Relaxed point defects in TeSe3Be4 (Pmn21)

Each is one defect in a periodic cell, named by the atoms that it adds and removes. Nearby atoms may have rearranged, and its site needn't be the most stable one. Unless it was free, the lattice is the bulk crystal's, which may come from another functional.

N in place of one Se atom (Be32NSe23Te8, charge +1), loosely relaxed in r2SCAN+rVV10:
64
Lattice="7.4358 6.4337 -6.1343 7.4358 -6.4337 -6.1343 -7.4358 6.4337 -6.1343" pbc="T T T"
Be 7.914 5.808 -15.853
Se 9.316 4.157 -15.305
Se 5.661 4.405 -15.334
Be 7.404 1.194 -13.093
Be 1.94 4.246 -13.076
Be 9.392 4.173 -13.055
Be 5.462 4.272 -13.129
Be 1.915 10.695 -13.057
Be 3.66 1.024 -12.852
Be 11.109 1.011 -12.947
Be 3.731 7.507 -12.891
Se 9.271 2.116 -12.251
Se 5.532 2.179 -12.267
Se 3.701 5.325 -12.271
Te 7.455 5.392 -12.331
Se 1.844 8.602 -12.276
Se 1.804 2.173 -12.223
Te 0.006 11.877 -12.165
Be -2.219 2.474 -10.219
Be 5.888 2.406 -10.143
Be 3.686 -1.341 -10.025
Be 11.176 -1.235 -10.022
Be 1.406 2.191 -9.995
Be 9.146 2.22 -10.014
Be 3.67 5.189 -10.042
Be 1.725 8.57 -10.04
Be -1.771 8.733 -9.983
Be 7.416 -1.059 -9.871
Be -0.027 5.426 -9.865
Be 7.441 5.457 -9.888
Se 5.575 -2.162 -9.216
Se 9.274 -2.147 -9.197
Te 11.123 1.045 -9.193
Se 7.334 1.104 -9.185
Se 1.782 4.245 -9.196
Se -1.863 4.3 -9.18
Se 5.572 4.306 -9.186
Se 9.243 4.294 -9.183
Te 3.697 7.456 -9.235
Se -0.051 7.551 -9.199
N 1.01 0.876 -9.07
Te 3.287 0.874 -9.064
Te -3.733 7.538 -9.15
Be 0.532 1.009 -7.437
Be 7.435 -5.229 -6.967
Be 5.462 -2.178 -6.973
Be 1.948 4.238 -6.951
Be 7.414 1.231 -6.928
Be -1.973 4.173 -6.917
Be 5.495 4.258 -6.896
Be 3.709 1.023 -6.654
Se 5.52 -4.265 -6.186
Se -1.801 2.097 -6.241
Se 3.707 -1.144 -6.073
Te 7.415 -1.045 -6.142
Se 1.896 2.172 -6.11
Se 5.56 2.174 -6.125
Se -3.726 5.295 -6.116
Se 3.71 5.316 -6.134
Te -0.018 5.364 -6.14
Be -1.784 2.181 -3.987
Be 1.734 2.211 -3.86
Be 3.679 -1.175 -3.841
Se -0.032 1.143 -3.071

N in place of one Se atom (Be80NSe59Te20, charge -1), relaxed in r2SCAN+rVV10:
160
Lattice="-14.8717 0 0 -7.4358 -6.4337 12.2685 -7.4358 12.8674 6.1343" pbc="T T T"
Be -9.239 2.192 2.252
Be -5.632 2.191 2.253
Be -7.436 -1.041 2.433
Be -16.227 1.937 2.47
Be -13.516 1.938 2.468
Be -14.871 -0.479 2.563
N -14.871 1.136 3.064
Te -11.229 1.059 3.066
Se -7.435 1.119 3.06
Te -3.641 1.059 3.067
Se -16.671 4.19 3.07
Se -13.074 4.19 3.072
Se -9.298 4.268 3.066
Se -5.574 4.268 3.066
Be -14.871 1.167 4.76
Be -16.826 -2.192 5.3
Be -12.918 -2.192 5.299
Be -9.388 -2.2 5.32
Be -5.484 -2.202 5.32
Be -7.438 1.212 5.309
Be -16.816 4.211 5.303
Be -12.927 4.211 5.304
Be -9.394 4.229 5.317
Be -5.477 4.228 5.316
Be -14.87 7.645 5.317
Be -7.435 7.658 5.323
Be -20.371 10.692 5.348
Be -16.832 10.669 5.319
Be -12.909 10.669 5.319
Be -9.372 10.69 5.347
Be -18.583 1.039 5.478
Be -11.161 1.039 5.477
Be -18.595 7.471 5.492
Be -11.146 7.471 5.491
Se -13.045 2.12 6.049
Se -18.596 -1.123 6.138
Se -11.148 -1.123 6.139
Te -7.436 -1.055 6.148
Te -14.872 -1.012 6.054
Se -16.698 2.12 6.05
Se -9.302 2.155 6.133
Se -5.571 2.154 6.133
Se -18.582 5.31 6.128
Se -11.161 5.31 6.128
Te -14.871 5.376 6.141
Te -7.435 5.38 6.132
Se -20.442 8.606 6.144
Se -16.741 8.591 6.135
Se -12.998 8.591 6.135
Se -9.298 8.605 6.146
Te -14.87 11.807 6.143
Se -18.588 11.745 6.151
Se -11.152 11.746 6.15
Te -7.437 11.855 6.206
Be -16.619 2.192 8.309
Be -13.123 2.191 8.309
Be -16.64 -4.23 8.382
Be -13.104 -4.232 8.38
Be -9.2 -4.241 8.377
Be -5.672 -4.241 8.377
Be -18.597 -1.221 8.38
Be -11.148 -1.222 8.38
Be -20.542 2.202 8.381
Be -9.202 2.202 8.381
Be -18.593 5.233 8.372
Be -11.151 5.233 8.372
Be -16.638 8.634 8.386
Be -13.105 8.635 8.387
Be -20.562 8.712 8.399
Be -9.18 8.712 8.399
Be -18.594 11.653 8.413
Be -11.148 11.654 8.412
Be -14.873 -1.014 8.492
Be -7.437 -1.054 8.57
Be -22.309 5.418 8.554
Be -14.872 5.395 8.553
Se -20.458 -2.173 9.218
Se -13.032 -2.151 9.187
Se -9.286 -2.174 9.217
Se -16.713 -2.149 9.189
Te -18.575 1.061 9.187
Se -14.871 1.124 9.175
Te -11.166 1.059 9.186
Se -7.436 1.116 9.197
Se -20.46 4.287 9.198
Se -16.726 4.269 9.18
Se -13.016 4.267 9.181
Se -9.285 4.286 9.198
Te -18.607 7.512 9.203
Te -11.134 7.513 9.2
Se -22.306 7.582 9.204
Se -14.87 7.552 9.202
Se -16.715 10.705 9.208
Se -13.026 10.707 9.206
Se -20.499 10.805 9.203
Se -9.244 10.805 9.203
Be -7.436 -5.227 11.417
Be -16.833 -2.209 11.446
Be -12.91 -2.209 11.444
Be -22.31 1.202 11.446
Be -14.872 1.211 11.428
Be -20.353 4.226 11.449
Be -16.829 4.221 11.434
Be -12.916 4.221 11.435
Be -9.392 4.227 11.449
Be -14.871 7.638 11.447
Be -22.308 7.652 11.449
Be -14.872 -5.223 11.453
Be -20.374 -2.251 11.486
Be -9.368 -2.254 11.485
Be -18.59 1.022 11.615
Be -11.154 1.021 11.614
Be -18.594 7.471 11.622
Be -11.147 7.47 11.62
Be -18.635 -5.393 11.656
Be -11.108 -5.393 11.657
Se -20.493 -4.312 12.341
Se -16.751 -4.285 12.268
Se -12.992 -4.285 12.269
Se -9.249 -4.314 12.343
Te -22.308 -1.062 12.29
Se -18.604 -1.14 12.271
Te -14.871 -1.063 12.257
Se -11.138 -1.142 12.269
Se -24.179 2.149 12.267
Se -20.439 2.148 12.266
Se -16.741 2.148 12.264
Se -13.002 2.148 12.265
Se -18.588 5.308 12.265
Se -11.157 5.308 12.266
Te -22.307 5.372 12.272
Te -14.873 5.359 12.263
Se -24.175 8.594 12.267
Se -20.44 8.594 12.264
Se -16.74 8.584 12.262
Se -13 8.582 12.262
Be -18.639 -1.275 14.522
Be -11.107 -1.275 14.52
Be -24.075 2.192 14.521
Be -20.543 2.19 14.521
Be -16.642 2.185 14.521
Be -13.104 2.184 14.522
Be -26.038 5.219 14.521
Be -18.582 5.22 14.52
Be -22.309 -1.059 14.72
Be -14.873 -1.056 14.684
Be -22.309 5.392 14.694
Be -14.874 5.383 14.687
Te -26.019 1.023 15.335
Te -18.598 1.023 15.334
Se -22.309 1.117 15.339
Se -14.873 1.104 15.339
Se -24.165 4.273 15.333
Se -20.454 4.271 15.333
Se -16.72 4.265 15.347
Se -13.028 4.265 15.349
Se -14.872 7.543 15.311
Se -22.307 7.554 15.335
Te -26.028 7.489 15.354
Te -18.585 7.49 15.355
